Relaxed structures from a DFT study of these cases:
- H2 adsorbed on a full inhibitor layer of benzaldehyde (bound by benzaldehyde → C7H5O* + ½ H2; 2.0 per nm²) on bare W(110)
- the reaction C7H5O* + H2 → benzaldehyde + H* at a full inhibitor layer of benzaldehyde (bound by benzaldehyde → C7H5O* + ½ H2; 2.0 per nm²) on bare W(110)

They can include metastable forms and reference structures, such as a clean host or a free molecule. Learned potentials proposed many of the starting structures, and made any amorphous part.

A slab (C21H15O3W84), relaxed in r2SCAN+rVV10 with the first 42 atoms held:
123
Lattice="12.9382 0 0 -5.9863 11.47 0 0 0 25" pbc="T T F"
W 3.862 0.273 6
W 11.586 0.819 6
W 6.373 1.365 6
W 1.159 1.912 6
W 8.883 2.458 6
W 3.669 3.004 6
W -1.545 3.55 6
W 6.179 4.096 6
W 0.965 4.643 6
W 8.69 5.189 6
W 3.476 5.735 6
W -1.738 6.281 6
W 5.986 6.827 6
W 0.772 7.374 6
W 8.497 7.92 6
W 3.283 8.466 6
W -1.931 9.012 6
W 5.793 9.558 6
W 0.579 10.104 6
W -4.635 10.651 6
W 3.09 11.197 6
W 0 0 8.235
W 7.724 0.546 8.235
W 2.51 1.092 8.235
W 10.235 1.639 8.235
W 5.021 2.185 8.235
W -0.193 2.731 8.235
W 7.531 3.277 8.235
W 2.317 3.823 8.235
W 10.042 4.37 8.235
W 4.828 4.916 8.235
W -0.386 5.462 8.235
W 7.338 6.008 8.235
W 2.124 6.554 8.235
W -3.09 7.101 8.235
W 4.635 7.647 8.235
W -0.579 8.193 8.235
W 7.145 8.739 8.235
W 1.931 9.285 8.235
W -3.283 9.832 8.235
W 4.441 10.378 8.235
W -0.772 10.924 8.235
W 11.594 0.82 10.448
W 6.18 4.098 10.449
W 0.774 7.375 10.439
W -4.645 10.672 10.442
W 3.863 0.257 10.453
W 6.386 1.396 10.454
W 1.151 1.935 10.489
W 8.89 2.457 10.485
W 3.68 3.016 10.469
W -1.542 3.556 10.492
W 0.97 4.653 10.488
W 8.672 5.176 10.492
W 3.475 5.736 10.478
W -1.76 6.291 10.459
W 5.975 6.808 10.489
W 8.499 7.929 10.458
W 3.286 8.471 10.497
W -1.92 8.991 10.453
W 5.806 9.545 10.452
W 0.594 10.105 10.494
W 3.099 11.205 10.493
W 10.298 1.634 12.638
W 5.041 2.22 12.558
W 7.372 6.055 12.595
W 2.086 6.615 12.638
W 7.142 8.692 12.616
W -3.285 9.832 12.598
W -0.796 11.014 12.591
W 0.075 0.013 12.694
W 7.641 0.618 12.707
W 2.579 1.113 12.736
W -0.179 2.739 12.653
W 2.426 3.804 12.7
W -0.434 5.553 12.654
W -3.127 7.073 12.696
W -0.584 8.255 12.741
W 1.909 9.3 12.669
W 4.551 10.388 12.683
W 7.546 3.28 12.788
W 10.062 4.388 12.771
W 4.818 4.935 12.774
W 4.643 7.693 12.757
O 0.977 3.684 14.229
C 0.957 5.121 14.219
O 2.258 10.758 14.226
C 3.534 11.434 14.235
C -2.532 8.376 14.3
C -4.71 9.673 14.518
O -1.192 8.384 14.635
C -2.578 10.875 14.628
H 7.693 8.718 14.74
C -3.265 9.589 14.734
C 9.377 1.309 14.778
C 8.001 1.858 14.766
C 3.362 4.728 14.76
C 2.197 5.651 14.769
C -5.467 10.9 14.833
C 1.268 0.653 14.911
C 2.716 0.68 14.898
C 10.486 2.201 14.903
C 2.402 7.056 14.916
H -1.502 10.865 14.878
C 7.779 3.271 15.009
C 10.246 3.643 15.029
C 4.7 5.257 14.988
C 8.925 4.136 15.061
C 4.852 6.688 15.098
C 3.763 7.563 15.071
H 7.226 1.207 15.164
H 3.186 3.744 15.188
H 0.785 1.524 15.339
H 11.428 1.803 15.259
H 1.573 7.665 15.256
H -1.902 4.265 15.432
H 8.772 5.163 15.371
H 5.815 7.068 15.417
H 3.894 8.579 15.419
H 6.572 10.804 15.433
H 3.21 1.415 15.524
H 6.894 3.566 15.552
H 5.392 4.648 15.555

A slab (C21H17O3W84), relaxed in r2SCAN+rVV10 with the first 42 atoms held:
125
Lattice="12.9382 0 0 -5.9863 11.47 0 0 0 25" pbc="T T F"
W 3.862 0.273 6
W 11.586 0.819 6
W 6.373 1.365 6
W 1.159 1.912 6
W 8.883 2.458 6
W 3.669 3.004 6
W -1.545 3.55 6
W 6.179 4.096 6
W 0.965 4.643 6
W 8.69 5.189 6
W 3.476 5.735 6
W -1.738 6.281 6
W 5.986 6.827 6
W 0.772 7.374 6
W 8.497 7.92 6
W 3.283 8.466 6
W -1.931 9.012 6
W 5.793 9.558 6
W 0.579 10.104 6
W -4.635 10.651 6
W 3.09 11.197 6
W 0 0 8.235
W 7.724 0.546 8.235
W 2.51 1.092 8.235
W 10.235 1.639 8.235
W 5.021 2.185 8.235
W -0.193 2.731 8.235
W 7.531 3.277 8.235
W 2.317 3.823 8.235
W 10.042 4.37 8.235
W 4.828 4.916 8.235
W -0.386 5.462 8.235
W 7.338 6.008 8.235
W 2.124 6.554 8.235
W -3.09 7.101 8.235
W 4.635 7.647 8.235
W -0.579 8.193 8.235
W 7.145 8.739 8.235
W 1.931 9.285 8.235
W -3.283 9.832 8.235
W 4.441 10.378 8.235
W -0.772 10.924 8.235
W -1.751 6.298 10.45
W 0.775 7.368 10.439
W 5.804 9.553 10.444
W -4.649 10.669 10.448
W 3.859 0.256 10.459
W 11.587 0.815 10.452
W 6.384 1.392 10.474
W 1.157 1.924 10.479
W 8.882 2.458 10.479
W 3.68 3.012 10.494
W -1.536 3.561 10.475
W 6.179 4.099 10.47
W 0.982 4.659 10.491
W 8.676 5.175 10.482
W 3.481 5.73 10.476
W 5.976 6.809 10.48
W 8.497 7.929 10.452
W 3.29 8.475 10.474
W -1.923 8.99 10.453
W 0.584 10.103 10.48
W 3.102 11.218 10.499
W 5.03 2.195 12.587
W -0.167 2.676 12.628
W -0.394 5.485 12.646
W 7.369 6.043 12.584
W 7.146 8.691 12.612
W 1.846 9.275 12.632
W -3.29 9.812 12.608
W -0.798 10.994 12.572
W 7.728 0.551 12.746
W 2.563 1.079 12.74
W 10.357 1.699 12.688
W 2.343 3.833 12.736
W 10.051 4.378 12.703
W 2.118 6.688 12.683
W -3.128 7.064 12.683
W 4.64 7.671 12.695
W 4.449 10.377 12.683
W -5.942 11.459 12.695
W 7.545 3.269 12.784
W 4.815 4.923 12.797
W -0.595 8.206 12.752
C 0.812 4.715 14.252
C -2.524 8.336 14.305
C 3.144 11.038 14.272
O 0.867 3.334 14.353
O 1.89 10.453 14.381
C -4.708 9.595 14.528
O -1.183 8.352 14.64
C 9.079 0.955 14.738
C 2.06 5.292 14.744
H 7.72 8.626 14.741
C -3.264 9.543 14.743
C -2.596 10.836 14.653
C 10.275 3.117 14.84
C 9.009 3.823 14.838
C 3.269 4.466 14.845
C -5.487 10.804 14.833
C 1.223 0.566 14.916
C 2.671 0.629 14.904
C 7.805 1.657 14.872
C 10.321 1.679 14.888
C 4.643 6.527 14.851
C 2.14 6.717 14.903
C 3.44 7.327 14.862
H -1.523 10.84 14.905
C 7.768 3.093 15.006
C 4.567 5.085 15.004
H 3.159 3.461 15.237
H -1.792 3.65 15.203
H 9.016 4.84 15.209
H 5.546 6.994 15.224
H 3.513 8.354 15.203
H 6.955 1.102 15.254
H 11.158 1.175 15.348
H 0.717 1.42 15.345
H 1.29 7.248 15.311
H 6.551 10.689 15.428
H 3.139 1.365 15.55
H 6.99 3.543 15.607
H 5.305 4.601 15.63
H 7.784 6.523 16.013
H 7.482 6.304 16.66

A slab (C21H17O3W84), relaxed in r2SCAN+rVV10 with the first 42 atoms held:
125
Lattice="12.9382 0 0 -5.9863 11.47 0 0 0 25" pbc="T T F"
W 3.862 0.273 6
W 11.586 0.819 6
W 6.373 1.365 6
W 1.159 1.912 6
W 8.883 2.458 6
W 3.669 3.004 6
W -1.545 3.55 6
W 6.179 4.096 6
W 0.965 4.643 6
W 8.69 5.189 6
W 3.476 5.735 6
W -1.738 6.281 6
W 5.986 6.827 6
W 0.772 7.374 6
W 8.497 7.92 6
W 3.283 8.466 6
W -1.931 9.012 6
W 5.793 9.558 6
W 0.579 10.104 6
W -4.635 10.651 6
W 3.09 11.197 6
W 0 0 8.235
W 7.724 0.546 8.235
W 2.51 1.092 8.235
W 10.235 1.639 8.235
W 5.021 2.185 8.235
W -0.193 2.731 8.235
W 7.531 3.277 8.235
W 2.317 3.823 8.235
W 10.042 4.37 8.235
W 4.828 4.916 8.235
W -0.386 5.462 8.235
W 7.338 6.008 8.235
W 2.124 6.554 8.235
W -3.09 7.101 8.235
W 4.635 7.647 8.235
W -0.579 8.193 8.235
W 7.145 8.739 8.235
W 1.931 9.285 8.235
W -3.283 9.832 8.235
W 4.441 10.378 8.235
W -0.772 10.924 8.235
W -1.751 6.298 10.45
W 0.775 7.368 10.439
W 5.804 9.553 10.444
W -4.649 10.669 10.448
W 3.859 0.256 10.459
W 11.587 0.815 10.452
W 6.384 1.392 10.473
W 1.157 1.924 10.48
W 8.882 2.458 10.479
W 3.68 3.011 10.494
W -1.537 3.561 10.475
W 6.179 4.099 10.469
W 0.982 4.66 10.49
W 8.676 5.176 10.482
W 3.481 5.73 10.475
W 5.977 6.809 10.48
W 8.497 7.929 10.452
W 3.29 8.475 10.474
W -1.923 8.99 10.453
W 0.585 10.103 10.48
W 3.103 11.218 10.499
W 5.03 2.194 12.586
W -0.168 2.677 12.628
W -0.394 5.485 12.644
W 7.37 6.043 12.583
W 7.147 8.691 12.613
W 1.847 9.275 12.632
W -3.29 9.812 12.608
W -0.798 10.995 12.572
W 7.728 0.551 12.746
W 2.562 1.079 12.739
W 10.355 1.701 12.69
W 2.342 3.834 12.735
W 10.05 4.378 12.703
W 2.12 6.688 12.684
W -3.127 7.065 12.682
W 4.64 7.67 12.696
W 4.45 10.378 12.683
W -5.942 11.46 12.696
W 7.542 3.268 12.782
W 4.815 4.921 12.794
W -0.594 8.206 12.752
C 0.814 4.721 14.251
C -2.522 8.338 14.304
C 3.15 11.044 14.272
O 0.866 3.34 14.351
O 1.896 10.457 14.38
C -4.705 9.594 14.53
O -1.181 8.354 14.641
C 9.08 0.961 14.739
C 2.063 5.294 14.744
H 7.726 8.623 14.745
C -3.261 9.545 14.743
C -2.594 10.838 14.652
C 10.26 3.134 14.841
C 8.99 3.833 14.845
C 3.267 4.461 14.843
C -5.484 10.804 14.835
C 1.224 0.567 14.917
C 2.673 0.63 14.903
C 7.802 1.657 14.869
C 10.316 1.694 14.889
C 4.656 6.512 14.855
C 2.152 6.719 14.904
C 3.458 7.321 14.863
H -1.52 10.842 14.903
C 7.756 3.092 15.006
C 4.569 5.071 15.003
H 6.954 1.097 15.249
H 3.152 3.457 15.233
H -1.809 3.672 15.204
H 8.989 4.851 15.218
H 5.564 6.971 15.23
H 3.537 8.346 15.205
H 0.718 1.42 15.346
H 1.308 7.254 15.317
H 11.155 1.197 15.354
H 6.553 10.689 15.427
H 3.141 1.366 15.549
H 6.97 3.533 15.602
H 5.302 4.578 15.627
H -1.705 6.142 16.13
H -1.827 5.818 16.791

A slab (C14H11O2W84), relaxed in r2SCAN+rVV10 with the first 42 atoms held:
111
Lattice="12.9382 0 0 -5.9863 11.47 0 0 0 25" pbc="T T F"
W 3.862 0.273 6
W 11.586 0.819 6
W 6.373 1.365 6
W 1.159 1.912 6
W 8.883 2.458 6
W 3.669 3.004 6
W -1.545 3.55 6
W 6.179 4.096 6
W 0.965 4.643 6
W 8.69 5.189 6
W 3.476 5.735 6
W -1.738 6.281 6
W 5.986 6.827 6
W 0.772 7.374 6
W 8.497 7.92 6
W 3.283 8.466 6
W -1.931 9.012 6
W 5.793 9.558 6
W 0.579 10.104 6
W -4.635 10.651 6
W 3.09 11.197 6
W 0 0 8.235
W 7.724 0.546 8.235
W 2.51 1.092 8.235
W 10.235 1.639 8.235
W 5.021 2.185 8.235
W -0.193 2.731 8.235
W 7.531 3.277 8.235
W 2.317 3.823 8.235
W 10.042 4.37 8.235
W 4.828 4.916 8.235
W -0.386 5.462 8.235
W 7.338 6.008 8.235
W 2.124 6.554 8.235
W -3.09 7.101 8.235
W 4.635 7.647 8.235
W -0.579 8.193 8.235
W 7.145 8.739 8.235
W 1.931 9.285 8.235
W -3.283 9.832 8.235
W 4.441 10.378 8.235
W -0.772 10.924 8.235
W -1.767 6.282 10.441
W 5.81 9.533 10.438
W 3.859 0.27 10.469
W 11.59 0.802 10.458
W 6.38 1.39 10.481
W 1.166 1.926 10.474
W 8.88 2.456 10.477
W 3.684 3.025 10.479
W -1.54 3.555 10.482
W 6.178 4.096 10.469
W 0.972 4.662 10.498
W 8.672 5.17 10.491
W 3.476 5.735 10.478
W 5.981 6.805 10.49
W 0.759 7.373 10.455
W 8.501 7.922 10.453
W 3.292 8.478 10.482
W -1.936 9.009 10.463
W 0.59 10.119 10.47
W -4.634 10.645 10.462
W 3.102 11.211 10.495
W 2.543 1.047 12.599
W 5 2.161 12.593
W -0.165 2.636 12.642
W 7.355 6.031 12.584
W -3.087 7.132 12.631
W -0.605 8.221 12.598
W 7.17 8.74 12.605
W 1.843 9.281 12.642
W -0.825 10.938 12.594
W -5.957 11.435 12.603
W 7.722 0.565 12.736
W 10.344 1.702 12.696
W 2.318 3.836 12.737
W 10.035 4.381 12.71
W -0.371 5.489 12.702
W 2.135 6.692 12.693
W 4.66 7.665 12.698
W -3.292 9.803 12.653
W 4.473 10.374 12.692
W 7.526 3.265 12.787
W 4.813 4.905 12.785
H -2.106 5.758 13.739
C 0.828 4.63 14.268
C 3.168 11.066 14.264
O 0.869 3.249 14.373
O 1.916 10.473 14.363
C 9.085 0.975 14.74
C 2.081 5.217 14.738
C 4.668 6.459 14.829
C 3.462 7.269 14.827
C 7.794 1.648 14.866
C 10.311 1.725 14.894
C 10.23 3.165 14.86
C 8.951 3.841 14.881
C 3.285 4.399 14.869
C 2.16 6.653 14.888
C 7.729 3.081 15.012
C 4.577 5.023 15.003
H 6.953 1.077 15.242
H 3.18 3.39 15.25
H -1.845 3.704 15.232
H 5.572 6.922 15.208
H 3.535 8.285 15.201
H 8.928 4.852 15.266
H 11.157 1.239 15.358
H 1.334 7.17 15.356
H 6.927 3.505 15.599
H 5.328 4.535 15.608

A slab (C14H11O2W84), relaxed in r2SCAN+rVV10 with the first 42 atoms held:
111
Lattice="12.9382 0 0 -5.9863 11.47 0 0 0 25" pbc="T T F"
W 3.862 0.273 6
W 11.586 0.819 6
W 6.373 1.366 6
W 1.159 1.912 6
W 8.883 2.458 6
W 3.669 3.004 6
W -1.545 3.55 6
W 6.18 4.096 6
W 0.966 4.643 6
W 8.69 5.189 6
W 3.476 5.735 6
W -1.738 6.281 6
W 5.986 6.827 6
W 0.772 7.374 6
W 8.497 7.92 6
W 3.283 8.466 6
W -1.931 9.012 6
W 5.793 9.558 6
W 0.579 10.104 6
W -4.635 10.651 6
W 3.09 11.197 6
W 0 0 8.235
W 7.724 0.546 8.235
W 2.51 1.092 8.235
W 10.235 1.639 8.235
W 5.021 2.185 8.235
W -0.193 2.731 8.235
W 7.531 3.277 8.235
W 2.317 3.823 8.235
W 10.042 4.37 8.235
W 4.828 4.916 8.235
W -0.386 5.462 8.235
W 7.338 6.008 8.235
W 2.124 6.554 8.235
W -3.09 7.1 8.235
W 4.635 7.647 8.235
W -0.579 8.193 8.235
W 7.145 8.739 8.235
W 1.931 9.285 8.235
W -3.283 9.832 8.235
W 4.442 10.378 8.235
W -0.772 10.924 8.235
W 11.593 0.796 10.448
W 5.815 9.525 10.435
W 3.855 0.274 10.464
W 6.368 1.402 10.468
W 1.158 1.933 10.483
W 8.883 2.458 10.484
W 3.672 3.032 10.471
W -1.548 3.548 10.492
W 6.172 4.103 10.462
W 0.967 4.662 10.506
W 8.673 5.166 10.5
W 3.474 5.741 10.478
W -1.764 6.275 10.45
W 5.986 6.806 10.49
W 0.767 7.38 10.46
W 8.508 7.92 10.452
W 3.298 8.485 10.49
W -1.926 9.011 10.464
W 0.593 10.123 10.47
W -4.626 10.645 10.457
W 3.094 11.205 10.484
W 2.542 1.054 12.599
W 10.275 1.616 12.634
W 4.992 2.177 12.577
W 7.364 6.033 12.591
W -3.062 7.131 12.624
W -0.561 8.238 12.599
W 7.188 8.725 12.605
W 1.903 9.342 12.646
W -3.278 9.807 12.649
W -0.824 10.944 12.606
W -5.927 11.434 12.593
W 7.606 0.627 12.693
W -0.213 2.63 12.671
W 2.298 3.848 12.738
W -0.357 5.495 12.711
W 2.148 6.705 12.699
W 4.678 7.652 12.707
W 4.583 10.371 12.692
W 7.533 3.278 12.798
W 10.056 4.378 12.783
W 4.813 4.903 12.779
H -2.082 5.818 13.723
O 2.265 10.756 14.195
C 3.544 11.429 14.22
C 0.833 4.637 14.273
O 0.864 3.257 14.378
C 2.09 5.222 14.739
C 9.373 1.296 14.768
C 7.986 1.825 14.757
C 4.674 6.466 14.849
C 3.473 7.274 14.847
C 10.468 2.205 14.898
C 3.291 4.404 14.866
C 2.168 6.659 14.89
C 7.735 3.228 15.012
C 10.199 3.639 15.028
C 8.864 4.112 15.046
C 4.584 5.026 14.999
H 7.219 1.16 15.15
H 3.187 3.392 15.241
H 5.579 6.925 15.229
H 3.545 8.288 15.226
H 11.419 1.826 15.254
H 8.692 5.133 15.367
H 1.341 7.17 15.362
H -1.972 4.254 15.48
H 6.848 3.502 15.564
H 5.334 4.534 15.599

A slab (C21H15O3W84), relaxed in r2SCAN+rVV10 with the first 42 atoms held:
123
Lattice="12.9382 0 0 -5.9863 11.47 0 0 0 25" pbc="T T F"
W 3.862 0.273 6
W 11.586 0.819 6
W 6.373 1.365 6
W 1.159 1.912 6
W 8.883 2.458 6
W 3.669 3.004 6
W -1.545 3.55 6
W 6.179 4.096 6
W 0.965 4.643 6
W 8.69 5.189 6
W 3.476 5.735 6
W -1.738 6.281 6
W 5.986 6.827 6
W 0.772 7.374 6
W 8.497 7.92 6
W 3.283 8.466 6
W -1.931 9.012 6
W 5.793 9.558 6
W 0.579 10.104 6
W -4.635 10.651 6
W 3.09 11.197 6
W 0 0 8.235
W 7.724 0.546 8.235
W 2.51 1.092 8.235
W 10.235 1.639 8.235
W 5.021 2.185 8.235
W -0.193 2.731 8.235
W 7.531 3.277 8.235
W 2.317 3.823 8.235
W 10.042 4.37 8.235
W 4.828 4.916 8.235
W -0.386 5.462 8.235
W 7.338 6.008 8.235
W 2.124 6.554 8.235
W -3.09 7.101 8.235
W 4.635 7.647 8.235
W -0.579 8.193 8.235
W 7.145 8.739 8.235
W 1.931 9.285 8.235
W -3.283 9.832 8.235
W 4.441 10.378 8.235
W -0.772 10.924 8.235
W -1.752 6.298 10.45
W 0.775 7.368 10.439
W 5.804 9.553 10.444
W -4.649 10.669 10.447
W 3.859 0.256 10.459
W 11.588 0.816 10.453
W 6.384 1.392 10.473
W 1.156 1.924 10.48
W 8.882 2.459 10.479
W 3.679 3.012 10.494
W -1.536 3.561 10.476
W 6.179 4.098 10.469
W 0.981 4.66 10.491
W 8.676 5.176 10.482
W 3.481 5.73 10.474
W 5.977 6.809 10.48
W 8.497 7.929 10.451
W 3.29 8.475 10.474
W -1.923 8.99 10.454
W 0.585 10.103 10.481
W 3.103 11.218 10.499
W 5.03 2.195 12.585
W -0.167 2.677 12.628
W -0.395 5.488 12.645
W 7.37 6.042 12.583
W 7.147 8.689 12.61
W 1.846 9.276 12.633
W -3.291 9.812 12.606
W -0.799 10.995 12.574
W 7.726 0.552 12.746
W 2.563 1.08 12.739
W 10.355 1.701 12.69
W 2.344 3.834 12.735
W 10.05 4.379 12.704
W 2.12 6.687 12.683
W -3.128 7.065 12.683
W 4.64 7.67 12.695
W 4.452 10.379 12.683
W -5.941 11.459 12.7
W 7.542 3.269 12.781
W 4.815 4.922 12.794
W -0.595 8.208 12.752
C 0.815 4.727 14.252
C -2.528 8.339 14.305
C 3.152 11.046 14.272
O 0.868 3.345 14.351
O 1.898 10.458 14.38
C -4.71 9.602 14.526
O -1.186 8.357 14.638
C -2.594 10.838 14.648
C 9.081 0.962 14.739
C 2.064 5.3 14.745
H 7.717 8.633 14.74
C -3.266 9.547 14.741
C 10.257 3.137 14.842
C 8.985 3.834 14.847
C 3.268 4.465 14.843
C -5.485 10.813 14.839
C 1.228 0.572 14.927
C 2.676 0.633 14.904
C 7.801 1.656 14.87
C 10.316 1.698 14.889
C 4.66 6.514 14.859
C 2.156 6.724 14.905
C 3.463 7.323 14.866
H -1.52 10.84 14.9
C 7.753 3.091 15.006
C 4.571 5.073 15.003
H 6.955 1.095 15.249
H 3.151 3.461 15.232
H -1.813 3.677 15.204
H 8.981 4.853 15.217
H 5.568 6.972 15.233
H 3.544 8.349 15.207
H 1.313 7.262 15.315
H 11.155 1.203 15.357
H 0.726 1.428 15.355
H 6.552 10.7 15.431
H 3.151 1.369 15.545
H 6.965 3.53 15.6
H 5.303 4.578 15.627

A slab (C14H11O2W84), relaxed in r2SCAN+rVV10 with the first 42 atoms held:
111
Lattice="12.9382 0 0 -5.9863 11.47 0 0 0 25" pbc="T T F"
W 3.862 0.273 6
W 11.586 0.819 6
W 6.373 1.366 6
W 1.159 1.912 6
W 8.883 2.458 6
W 3.669 3.004 6
W -1.545 3.55 6
W 6.18 4.096 6
W 0.966 4.643 6
W 8.69 5.189 6
W 3.476 5.735 6
W -1.738 6.281 6
W 5.986 6.827 6
W 0.772 7.374 6
W 8.497 7.92 6
W 3.283 8.466 6
W -1.931 9.012 6
W 5.793 9.558 6
W 0.579 10.104 6
W -4.635 10.651 6
W 3.09 11.197 6
W 0 0 8.235
W 7.724 0.546 8.235
W 2.51 1.092 8.235
W 10.235 1.639 8.235
W 5.021 2.185 8.235
W -0.193 2.731 8.235
W 7.531 3.277 8.235
W 2.317 3.823 8.235
W 10.042 4.37 8.235
W 4.828 4.916 8.235
W -0.386 5.462 8.235
W 7.338 6.008 8.235
W 2.124 6.554 8.235
W -3.09 7.1 8.235
W 4.635 7.647 8.235
W -0.579 8.193 8.235
W 7.145 8.739 8.235
W 1.931 9.285 8.235
W -3.283 9.832 8.235
W 4.442 10.378 8.235
W -0.772 10.924 8.235
W -1.749 6.306 10.448
W 0.779 7.359 10.442
W 3.861 0.254 10.468
W 11.586 0.834 10.462
W 6.379 1.369 10.465
W 1.151 1.927 10.499
W 8.888 2.463 10.47
W 3.675 3.005 10.491
W -1.538 3.564 10.481
W 6.18 4.099 10.463
W 0.976 4.649 10.502
W 8.688 5.193 10.468
W 3.483 5.723 10.478
W 5.975 6.812 10.484
W 8.491 7.935 10.464
W 3.28 8.464 10.469
W -1.919 8.993 10.458
W 5.784 9.565 10.478
W 0.58 10.094 10.481
W -4.652 10.677 10.457
W 3.096 11.209 10.461
W 7.751 0.567 12.633
W 10.267 1.648 12.629
W 5.066 2.184 12.595
W 7.537 3.278 12.618
W 10.059 4.353 12.639
W 7.378 6.007 12.606
W 7.176 8.687 12.632
W 1.914 9.33 12.592
W -3.269 9.82 12.612
W 4.434 10.422 12.626
W -0.731 10.983 12.628
W 0.056 0.024 12.73
W 2.588 1.078 12.748
W -0.224 2.672 12.697
W 2.334 3.831 12.736
W -0.405 5.469 12.665
W 2.122 6.676 12.687
W -3.112 7.051 12.686
W 4.631 7.65 12.719
W -0.567 8.192 12.747
W 4.831 4.916 12.811
H 5.425 9.038 13.716
C 0.833 4.705 14.255
C -2.477 8.335 14.298
O 0.881 3.325 14.358
C -4.652 9.58 14.547
O -1.142 8.336 14.64
C -2.546 10.839 14.641
C 2.082 5.273 14.744
C -3.208 9.54 14.741
C 3.283 4.44 14.844
H 7.797 8.604 14.766
C -5.435 10.788 14.845
C 1.266 0.555 14.935
C 2.714 0.626 14.908
C 4.668 6.493 14.911
C 2.167 6.699 14.903
C 3.475 7.296 14.918
H -1.472 10.851 14.899
C 4.586 5.048 15.014
H 3.169 3.432 15.224
H 5.576 6.943 15.291
H 1.317 7.221 15.321
H 3.548 8.311 15.286
H 0.752 1.399 15.373
H 6.6 10.679 15.436
H 3.187 1.359 15.553
H 5.336 4.532 15.598
